Relaxed structures: Fm-3m TaN(100) on P-6m2 WC(10-10)

4 cells of TaN(100) on 5 of WC(10-10), with [01-1] along [1-21-6]; the film is strained by +4.7% and +2.1% in the plane and −1.1% along its normal. The learned potential PET-MAD placed the film on the substrate, for up to three pairs of terminations. DFT then relaxed up to 6 Å on each side of the interface, with the rest of the substrate held and the rest of the film rigid, and the same atoms of each slab alone.

The interface (25 C, 24 N, 24 Ta and 25 W atoms), relaxed in r2SCAN+rVV10:
98
Lattice="-5.6658 2.9049 0 -2.8329 -5.8098 0 0 0 38.4" pbc="T T F"
W -5.668 -2.905 7.082
W -2.835 -2.905 7.082
W -5.668 0 7.082
W -2.835 0 7.082
W -0.002 0 7.082
C -4.253 -4.358 7.809
C -7.086 -1.453 7.809
C -4.253 -1.453 7.809
C -1.42 -1.453 7.809
C -4.253 1.452 7.809
W -2.834 -4.357 9.513
W -5.667 -1.452 9.513
W -2.834 -1.452 9.513
W -5.667 1.452 9.513
W -2.834 1.452 9.513
C -7.087 -2.905 10.369
C -4.254 -2.905 10.369
C -1.421 -2.905 10.369
C -4.254 0 10.369
C -1.421 0 10.369
W -5.666 -2.905 12.043
W -2.833 -2.905 12.043
W -5.666 0 12.043
W -2.833 0 12.043
W 0 0 12.043
C -4.249 -4.357 12.882
C -7.082 -1.452 12.882
C -4.249 -1.452 12.882
C -1.416 -1.452 12.882
C -4.249 1.452 12.882
W -2.832 -4.359 14.557
W -5.665 -1.456 14.563
W -2.832 -1.454 14.555
W -5.662 1.451 14.559
W -2.833 1.45 14.559
C -7.076 -2.899 15.414
C -4.256 -2.906 15.392
C -7.084 -0.007 15.402
C -4.243 -0.005 15.399
C -1.415 0.003 15.389
W -8.475 -2.909 17.073
W -5.668 -2.915 17.112
W -2.844 -2.902 17.065
W -5.664 -0.002 17.063
W -2.826 0 17.069
C -1.407 -1.43 17.749
C -4.211 -4.404 17.815
C -4.311 -1.461 17.878
C -4.228 1.42 17.874
C -7.037 -1.401 17.975
Ta -2.99 -4.34 19.601
Ta -1.821 -1.876 19.662
Ta -5.297 -1.553 19.801
Ta -3.702 1.45 19.867
N -3.233 -0.639 20.442
N -5.679 0.491 20.438
N -4.667 -3.523 20.489
N -7.152 -2.496 20.495
N -2.327 -3.058 22.352
N -0.933 0.034 22.37
Ta -4.348 -3.607 22.518
N -5.181 -1.554 22.51
Ta -2.921 -0.861 22.468
Ta -6.03 0.785 22.469
N -3.761 1.387 22.53
Ta -7.356 -2.378 22.552
Ta -2.438 -2.821 24.603
N -2.995 -0.552 24.619
Ta -0.775 -0.097 24.61
N -5.886 0.483 24.605
N -4.524 -3.853 24.651
N -7.214 -2.02 24.669
Ta -4.929 -1.602 24.657
Ta -3.949 1.57 24.665
Ta -4.495 -3.819 26.758
N -2.373 -3.124 26.809
Ta -7.328 -2.366 26.758
N -5.206 -1.672 26.809
Ta -3.079 -0.914 26.758
N -0.957 -0.219 26.809
Ta -5.912 0.538 26.758
N -3.79 1.233 26.809
N -4.417 -3.511 28.894
N -7.25 -2.058 28.894
N -3.001 -0.606 28.894
N -5.833 0.847 28.894
Ta -2.292 -2.803 29.01
Ta -5.125 -1.35 29.01
Ta -0.875 0.102 29.01
Ta -3.708 1.555 29.01
Ta -4.456 -3.797 30.953
Ta -7.288 -2.345 30.953
Ta -3.039 -0.892 30.953
Ta -5.872 0.56 30.953
N -2.331 -3.041 31.253
N -5.164 -1.589 31.253
N -0.914 -0.136 31.253
N -3.747 1.316 31.253

The strained slab of Fm-3m TaN(100) alone (24 N and 24 Ta atoms), relaxed in r2SCAN+rVV10:
48
Lattice="-5.6658 2.9049 0 -2.8329 -5.8098 0 0 0 25.6" pbc="T T F"
N -4.704 -3.538 7.2
N -3.189 -0.805 7.164
N -7.641 -2.233 7.374
N -6.101 0.622 7.369
Ta -5.175 -1.427 7.519
Ta -1.338 0.174 7.531
Ta -3.941 1.311 7.549
Ta -2.518 -3.048 7.566
Ta -4.633 -3.713 9.515
N -5.486 -1.665 9.544
Ta -3.431 -0.66 9.49
N -1.162 -0.222 9.541
N -2.596 -2.684 9.582
Ta -7.699 -2.045 9.566
Ta -6.04 0.574 9.592
N -4.059 1.664 9.565
N -4.658 -3.405 11.682
Ta -2.415 -2.937 11.728
N -7.527 -2.307 11.705
Ta -5.513 -1.299 11.721
N -3.289 -0.846 11.659
Ta -1.269 0.162 11.738
N -6.06 0.964 11.716
Ta -3.813 1.378 11.713
Ta -4.767 -3.782 13.826
Ta -7.6 -2.329 13.826
Ta -3.35 -0.877 13.826
Ta -6.183 0.575 13.826
N -2.645 -3.087 13.877
N -5.477 -1.635 13.877
N -1.228 -0.182 13.877
N -4.061 1.27 13.877
N -4.689 -3.474 15.961
N -7.521 -2.022 15.961
N -3.272 -0.569 15.961
N -6.105 0.883 15.961
Ta -2.563 -2.766 16.078
Ta -5.396 -1.313 16.078
Ta -1.147 0.139 16.078
Ta -3.979 1.591 16.078
Ta -4.727 -3.76 18.02
Ta -7.56 -2.308 18.02
Ta -3.311 -0.855 18.02
Ta -6.143 0.597 18.02
N -2.602 -3.004 18.321
N -5.435 -1.552 18.321
N -1.186 -0.099 18.321
N -4.019 1.353 18.321
